Relaxed structures: R-3 MgTiO3(0001) on F-43m ZnTe(111)A

3 cells of MgTiO3(0001) on 4 of ZnTe(111)A, with [1-100] along [10-1]; the film is strained by −1.5% and −1.5% in the plane and +1.2% along its normal. The learned potential PET-MAD placed the film on the substrate, for up to three pairs of terminations. DFT then relaxed up to 6 Å on each side of the interface, with the rest of the substrate held and the rest of the film rigid, and the same atoms of each slab alone.

The interface (24 Mg, 72 O, 28 Te, 24 Ti and 28 Zn atoms), relaxed in r2SCAN+rVV10:
176
Lattice="8.606 0 0 4.303 7.453 0 0 0 56" pbc="T T F"
Zn 4.48 4.846 7.222
Te 8.591 2.471 8.015
Te 10.942 6.079 8.029
Te 4.25 2.465 8.234
Te 6.422 6.269 8.185
Zn 8.791 7.333 8.892
Zn 6.592 3.674 9.108
Zn 8.577 0.162 9.151
Zn 10.587 3.662 9.151
Te 8.615 7.445 11.591
Te 6.452 3.727 11.72
Te 8.598 0 11.753
Te 10.753 3.731 11.759
Zn 2.152 1.242 12.574
Zn 6.455 1.242 12.574
Zn 4.303 4.969 12.574
Zn 8.606 4.969 12.574
Te 2.152 1.242 15.209
Te 6.455 1.242 15.209
Te 4.303 4.969 15.209
Te 8.606 4.969 15.209
Zn 4.303 2.484 16.087
Zn 8.606 2.484 16.087
Zn 6.455 6.211 16.087
Zn 10.758 6.211 16.087
Te 4.303 2.484 18.723
Te 8.606 2.484 18.723
Te 6.455 6.211 18.723
Te 10.758 6.211 18.723
Zn 0 0 19.601
Zn 4.303 0 19.601
Zn 2.152 3.726 19.601
Zn 6.455 3.726 19.601
Te 0 0 22.236
Te 4.303 0 22.236
Te 2.151 3.726 22.236
Te 6.455 3.726 22.236
Zn 2.152 1.242 23.114
Zn 6.455 1.242 23.114
Zn 4.303 4.969 23.114
Zn 8.606 4.969 23.114
Te 2.118 1.207 25.741
Te 6.502 1.234 25.741
Te 4.297 5.011 25.74
Te 8.616 4.972 25.754
Zn 4.3 2.481 26.378
Zn 8.621 2.517 26.699
Zn 6.476 6.178 26.698
Zn 10.731 6.211 26.702
Te 4.3 2.481 29.015
Te 8.671 2.44 29.326
Te 6.387 6.169 29.325
Te 10.783 6.295 29.33
Zn 4.202 0.125 30.055
Zn 6.39 3.562 30.056
Zn 2.319 3.753 30.057
Mg 4.308 7.449 31.181
Mg 8.609 4.965 31.357
O 4.286 0.612 32.052
O 2.699 3.434 32.053
O 5.935 3.396 32.053
O 1.525 0.794 32.223
O 7.16 0.914 32.224
O 4.237 5.734 32.225
O 8.56 3.259 32.301
O 10.112 5.775 32.3
O 7.156 5.86 32.3
Mg 4.306 2.48 32.672
Ti 5.816 0.018 33.013
Ti 1.419 2.405 33.013
Ti 5.685 5.019 33.014
Ti 7.248 2.531 33.486
Ti 11.398 5.002 33.486
Ti 7.184 7.36 33.485
O 5.694 1.619 34.239
O 2.868 1.71 34.238
O 4.359 4.112 34.239
O 8.695 1.792 34.435
O 10.169 3.995 34.447
O 6.99 4.099 34.447
O 5.821 6.478 34.435
O 11.314 6.624 34.435
O 8.669 6.8 34.447
Mg 8.61 4.965 35.306
Mg 4.307 7.449 35.334
Mg 4.306 2.48 35.432
Mg 10.039 2.501 35.902
Mg 5.762 4.959 35.902
Mg 10.028 7.434 35.901
O 1.362 0.674 36.828
O 7.343 0.832 36.829
O 4.215 0.966 36.828
O 5.665 3.158 36.828
O 3.041 3.316 36.829
O 8.518 3.45 36.828
O 9.968 5.643 36.828
O 7.343 5.8 36.829
O 4.215 5.934 36.828
Ti 7.175 2.48 37.658
Ti 2.872 4.965 37.658
Ti 7.175 7.449 37.658
Ti 4.307 2.48 38.256
Ti 8.61 4.965 38.256
Ti 4.307 7.449 38.256
O 2.963 1.51 39.084
O 8.441 1.643 39.085
O 5.819 1.802 39.084
O 7.266 3.994 39.084
O 4.138 4.128 39.085
O 10.122 4.286 39.084
O 11.569 6.479 39.084
O 8.441 6.612 39.085
O 5.819 6.77 39.084
Mg 1.438 2.48 39.998
Mg 5.741 4.964 39.998
Mg 10.044 7.449 39.998
Mg 7.175 2.481 40.572
Mg 2.872 4.965 40.572
Mg 7.175 7.449 40.572
O 7.099 0.674 41.484
O 4.475 0.832 41.485
O 1.346 0.966 41.484
O 2.796 3.158 41.484
O 8.778 3.316 41.485
O 5.649 3.45 41.484
O 7.099 5.643 41.484
O 4.475 5.8 41.485
O 9.952 5.934 41.484
Ti 4.306 2.48 42.315
Ti 8.609 4.965 42.315
Ti 4.306 7.449 42.315
Ti 1.438 2.48 42.912
Ti 5.741 4.965 42.912
Ti 10.044 7.449 42.912
O 8.7 1.51 43.741
O 5.572 1.643 43.742
O 2.95 1.802 43.74
O 4.397 3.994 43.741
O 9.875 4.128 43.742
O 7.253 4.286 43.74
O 8.7 6.479 43.741
O 5.572 6.612 43.742
O 11.556 6.77 43.74
Mg 7.175 2.479 44.682
Mg 2.872 4.964 44.682
Mg 7.175 7.448 44.682
Mg 4.307 2.48 45.209
Mg 8.61 4.964 45.209
Mg 4.307 7.449 45.209
O 4.245 0.707 46.171
O 1.571 0.828 46.172
O 7.105 0.937 46.172
O 8.547 3.191 46.171
O 5.874 3.313 46.172
O 2.802 3.421 46.172
O 4.245 5.676 46.171
O 10.177 5.797 46.172
O 7.105 5.905 46.172
Ti 1.437 2.481 47.052
Ti 5.74 4.965 47.052
Ti 10.043 7.45 47.052
Ti 7.175 2.482 47.548
Ti 2.871 4.966 47.548
Ti 7.175 7.45 47.548
O 5.869 1.518 48.399
O 2.691 1.608 48.401
O 8.661 1.834 48.4
O 10.172 4.002 48.399
O 6.994 4.092 48.401
O 4.358 4.318 48.4
O 5.869 6.487 48.399
O 11.297 6.577 48.401
O 8.661 6.803 48.4
Mg 4.306 2.482 48.806
Mg 8.609 4.967 48.806
Mg 4.306 7.451 48.806

The strained slab of R-3 MgTiO3(0001) alone (24 Mg, 72 O and 24 Ti atoms), relaxed in r2SCAN+rVV10:
120
Lattice="8.606 0 0 4.303 7.453 0 0 0 30.24" pbc="T T F"
Mg 4.306 2.478 6.659
Mg 8.608 4.963 6.658
Mg 4.306 7.447 6.658
O 4.255 0.639 7
O 1.621 0.869 7
O 7.041 0.958 7
O 8.557 3.123 7
O 2.738 3.442 7
O 5.924 3.353 7
O 4.254 5.607 7
O 10.227 5.838 7
O 7.041 5.927 7
Ti 1.437 2.478 7.856
Ti 5.74 4.963 7.856
Ti 10.044 7.447 7.856
Ti 7.175 2.479 8.344
Ti 2.871 4.962 8.344
Ti 7.175 7.447 8.344
O 5.809 1.537 9.23
O 2.74 1.647 9.229
O 8.672 1.766 9.23
O 10.111 4.021 9.23
O 7.043 4.132 9.23
O 4.37 4.25 9.23
O 5.809 6.506 9.23
O 11.346 6.616 9.229
O 8.672 6.734 9.23
Mg 4.306 2.478 10.195
Mg 8.609 4.963 10.195
Mg 4.306 7.447 10.195
Mg 1.437 2.478 10.731
Mg 5.741 4.963 10.731
Mg 10.043 7.447 10.731
O 1.361 0.672 11.664
O 7.343 0.83 11.665
O 4.215 0.963 11.664
O 5.664 3.156 11.664
O 3.04 3.314 11.665
O 8.518 3.448 11.664
O 9.967 5.641 11.664
O 7.343 5.798 11.665
O 4.215 5.932 11.664
Ti 7.175 2.478 12.494
Ti 2.872 4.963 12.494
Ti 7.175 7.447 12.494
Ti 4.306 2.478 13.092
Ti 8.609 4.963 13.092
Ti 4.306 7.447 13.092
O 2.962 1.508 13.92
O 8.44 1.641 13.921
O 5.819 1.8 13.92
O 7.266 3.992 13.92
O 4.137 4.125 13.921
O 10.121 4.284 13.92
O 11.569 6.476 13.92
O 8.44 6.61 13.921
O 5.819 6.768 13.92
Mg 1.438 2.478 14.834
Mg 5.741 4.962 14.834
Mg 10.044 7.447 14.834
Mg 7.175 2.478 15.408
Mg 2.872 4.963 15.408
Mg 7.175 7.447 15.408
O 7.098 0.672 16.32
O 4.474 0.83 16.321
O 1.346 0.963 16.321
O 2.796 3.156 16.32
O 8.777 3.314 16.321
O 5.649 3.448 16.321
O 7.098 5.641 16.32
O 4.474 5.798 16.321
O 9.952 5.932 16.321
Ti 4.306 2.478 17.15
Ti 8.609 4.963 17.15
Ti 4.306 7.447 17.15
Ti 1.438 2.478 17.748
Ti 5.741 4.963 17.748
Ti 10.044 7.447 17.748
O 8.7 1.508 18.577
O 5.571 1.641 18.578
O 2.95 1.8 18.576
O 4.397 3.992 18.577
O 9.874 4.125 18.578
O 7.253 4.284 18.576
O 8.7 6.476 18.577
O 5.571 6.61 18.578
O 11.556 6.768 18.576
Mg 7.175 2.477 19.518
Mg 2.872 4.962 19.518
Mg 7.175 7.446 19.518
Mg 4.306 2.478 20.045
Mg 8.609 4.962 20.045
Mg 4.306 7.446 20.045
O 4.244 0.705 21.007
O 1.571 0.826 21.008
O 7.105 0.935 21.008
O 8.547 3.189 21.007
O 5.874 3.311 21.008
O 2.802 3.419 21.008
O 4.244 5.673 21.007
O 10.177 5.795 21.008
O 7.105 5.903 21.008
Ti 1.436 2.479 21.888
Ti 5.739 4.963 21.888
Ti 10.042 7.448 21.888
Ti 7.174 2.479 22.384
Ti 2.871 4.964 22.384
Ti 7.174 7.448 22.384
O 5.869 1.516 23.235
O 2.69 1.606 23.237
O 8.661 1.832 23.236
O 10.172 4 23.235
O 6.993 4.09 23.237
O 4.358 4.316 23.236
O 5.869 6.485 23.235
O 11.296 6.575 23.237
O 8.661 6.801 23.236
Mg 4.306 2.48 23.642
Mg 8.608 4.965 23.642
Mg 4.305 7.449 23.642

The interface (24 Mg, 72 O, 28 Te, 24 Ti and 28 Zn atoms), relaxed in r2SCAN+rVV10:
176
Lattice="8.606 0 0 4.303 7.453 0 0 0 57.6" pbc="T T F"
Te 4.363 2.514 6.705
Te 8.567 2.516 6.704
Te 6.464 6.159 6.702
Zn 6.464 3.732 7.818
Zn 0.505 0.29 7.856
Zn 3.817 0.288 7.853
Zn 2.161 3.158 7.851
Te 6.459 3.728 10.444
Te 10.761 3.743 10.408
Te 8.62 7.446 10.412
Te 12.898 7.447 10.412
Zn 2.152 1.244 11.302
Zn 6.455 1.262 11.295
Zn 4.322 4.961 11.295
Zn 8.593 4.961 11.294
Te 2.152 1.242 13.93
Te 6.455 1.242 13.93
Te 4.303 4.969 13.93
Te 8.606 4.969 13.93
Zn 4.303 2.484 14.808
Zn 8.606 2.484 14.808
Zn 6.455 6.211 14.808
Zn 10.758 6.211 14.808
Te 4.303 2.484 17.443
Te 8.606 2.484 17.443
Te 6.455 6.211 17.443
Te 10.758 6.211 17.443
Zn 0 0 18.321
Zn 4.303 0 18.321
Zn 2.152 3.726 18.321
Zn 6.455 3.726 18.321
Te 0 0 20.957
Te 4.303 0 20.957
Te 2.151 3.726 20.957
Te 6.455 3.726 20.957
Zn 2.152 1.242 21.835
Zn 6.455 1.242 21.835
Zn 4.303 4.969 21.835
Zn 8.606 4.969 21.835
Te 2.152 1.242 24.47
Te 6.455 1.242 24.47
Te 4.303 4.969 24.47
Te 8.606 4.969 24.47
Zn 10.748 6.215 25.196
Zn 6.452 6.215 25.342
Zn 4.296 2.48 25.353
Zn 8.636 2.464 25.55
Te 10.692 6.265 27.76
Te 4.263 2.575 28.002
Te 6.348 6.182 27.985
Zn 4.224 0.034 28.149
Te 8.823 2.377 28.372
Zn 6.593 3.635 28.443
Zn 10.905 4.077 29.264
Zn 12.694 7.168 29.26
Te 3.828 5.255 30.997
Mg 11.246 5.818 33.52
O 6.883 0.132 34.216
O 5.398 2.375 34.229
O 8.556 2.469 34.224
O 2.586 2.681 34.194
O 9.747 4.879 34.214
O 6.882 5.152 34.231
O 5.396 7.327 34.196
O 8.562 7.441 34.192
O 4.188 4.998 34.279
Mg 2.643 0.849 34.767
Mg 6.95 3.33 34.793
Ti 8.384 0.837 34.986
Ti 4.073 3.332 35.006
Ti 8.385 5.821 34.986
Ti 5.522 0.8 35.474
Ti 9.855 3.361 35.474
Ti 5.47 5.832 35.492
O 1.183 1.629 36.339
O 4.057 1.724 36.346
O 7.01 6.641 36.349
O 7.019 1.657 36.357
O 5.465 4.106 36.374
O 8.364 4.23 36.356
O 9.664 6.642 36.448
O 2.717 4.018 36.462
O 4.158 6.787 36.46
Mg 11.253 5.815 37.366
Mg 2.647 0.848 37.492
Mg 6.952 3.33 37.501
Mg 8.39 0.843 37.886
Mg 4.076 3.329 37.893
Mg 8.386 5.824 37.883
O 1.382 0.011 38.876
O 4.006 0.169 38.874
O 2.557 2.362 38.875
O 5.685 2.495 38.876
O 8.309 2.653 38.874
O 6.86 4.846 38.875
O 9.988 4.98 38.876
O 4.006 5.138 38.874
O 11.163 7.33 38.875
Ti 5.517 0.847 39.705
Ti 9.82 3.331 39.705
Ti 5.517 5.816 39.705
Ti 2.648 0.847 40.302
Ti 6.952 3.331 40.302
Ti 11.254 5.815 40.302
O 4.161 1.526 41.131
O 6.782 1.684 41.132
O 1.305 1.817 41.131
O 8.464 4.01 41.131
O 2.479 4.168 41.132
O 5.608 4.302 41.131
O 4.161 6.494 41.131
O 6.782 6.653 41.132
O 9.911 6.786 41.131
Mg 8.386 0.847 42.045
Mg 4.083 3.332 42.045
Mg 8.386 5.816 42.045
Mg 5.517 0.847 42.619
Mg 9.82 3.331 42.619
Mg 5.517 5.815 42.619
O 7.119 0.011 43.532
O 1.138 0.169 43.531
O 8.294 2.362 43.531
O 2.817 2.495 43.532
O 5.441 2.653 43.531
O 3.991 4.846 43.531
O 7.119 4.98 43.532
O 9.744 5.138 43.531
O 8.294 7.33 43.531
Ti 2.648 0.847 44.361
Ti 6.951 3.331 44.361
Ti 11.254 5.816 44.361
Ti 8.386 0.847 44.959
Ti 4.083 3.331 44.959
Ti 8.386 5.815 44.959
O 1.292 1.526 45.787
O 3.914 1.684 45.788
O 7.042 1.817 45.787
O 5.595 4.01 45.787
O 8.217 4.168 45.788
O 2.739 4.302 45.787
O 9.898 6.494 45.787
O 3.914 6.653 45.788
O 7.042 6.786 45.787
Mg 5.517 0.848 46.728
Mg 9.82 3.332 46.728
Mg 5.517 5.816 46.728
Mg 2.648 0.847 47.256
Mg 6.951 3.332 47.256
Mg 11.254 5.816 47.256
O 4.216 0.014 48.219
O 6.889 0.136 48.218
O 5.447 2.39 48.219
O 8.519 2.499 48.219
O 2.586 2.62 48.218
O 9.75 4.875 48.219
O 4.216 4.983 48.219
O 6.889 5.104 48.218
O 5.447 7.359 48.219
Ti 8.384 0.846 49.098
Ti 4.081 3.33 49.098
Ti 8.384 5.815 49.098
Ti 5.516 0.846 49.595
Ti 9.819 3.33 49.595
Ti 5.516 5.814 49.595
O 7.003 1.493 50.446
O 1.032 1.719 50.447
O 4.211 1.809 50.446
O 2.7 3.978 50.446
O 5.335 4.203 50.447
O 8.514 4.293 50.446
O 7.003 6.462 50.446
O 9.638 6.688 50.447
O 4.211 6.778 50.446
Mg 2.647 0.845 50.853
Mg 6.95 3.329 50.853
Mg 11.254 5.814 50.853
